Relaxed surfaces of Ni6Sb2Mo2O17 (R32)

Miller indices refer to the conventional cell with roughly a = 5.1 Å, c = 42.4 Å. A slab's termination, or an adsorbate's site, needn't be the most stable one. Unless it was free, the lattice is the bulk crystal's, which may come from another functional.

A (0001) slab (4 Mo, 12 Ni, 34 O and 4 Sb atoms), relaxed in r2SCAN+rVV10+U with the first 32 atoms held:
54
Lattice="5.104 0 0 -2.552 4.4202 0 0 0 42.647" pbc="T T F"
Ni 0 2.947 13.361
O 3.628 0 14.259
O 0.738 1.278 14.259
O -1.814 3.142 14.259
Ni 2.552 1.473 15.156
Sb 0 0 15.734
O 1.762 0.081 16.546
O 4.152 1.485 16.546
O 1.741 2.853 16.546
Ni 0 2.947 17.667
Ni 2.552 1.473 17.861
O 0.817 1.479 18.889
O -1.68 2.973 18.889
O 0.862 4.388 18.889
Mo 0 0 19.539
O 0 0 21.228
O 0 2.947 21.419
Mo 0 2.947 23.108
O 0.817 1.468 23.758
O -1.69 2.979 23.758
O 0.872 4.394 23.758
Ni 2.552 1.473 24.786
Ni 0 0 24.98
O 1.741 0.093 26.101
O 4.152 1.461 26.101
O 1.762 2.865 26.101
Sb 0 2.947 26.913
Ni 2.552 1.473 27.491
O 0.738 1.669 28.388
O -1.476 2.947 28.388
O 0.738 4.225 28.388
Ni 0 0 29.285
O 0 0 7.308
Mo 0 0 8.987
O 3.403 0.041 9.62
O 0.886 1.453 9.62
O 3.367 2.927 9.62
Ni 0 2.947 10.65
Ni 2.552 1.473 10.855
O -0.807 1.566 11.97
O 1.599 2.938 11.97
O -0.792 4.336 11.97
Sb 0 0 12.785
Sb 0 2.947 29.862
O 1.599 0.009 30.677
O 4.297 1.381 30.677
O 1.76 3.031 30.677
Ni 2.552 1.473 31.792
Ni 0 0 31.997
O 3.367 0.02 33.027
O 0.886 1.494 33.027
O 3.403 2.906 33.027
Mo 0 2.947 33.66
O 0 2.947 35.339
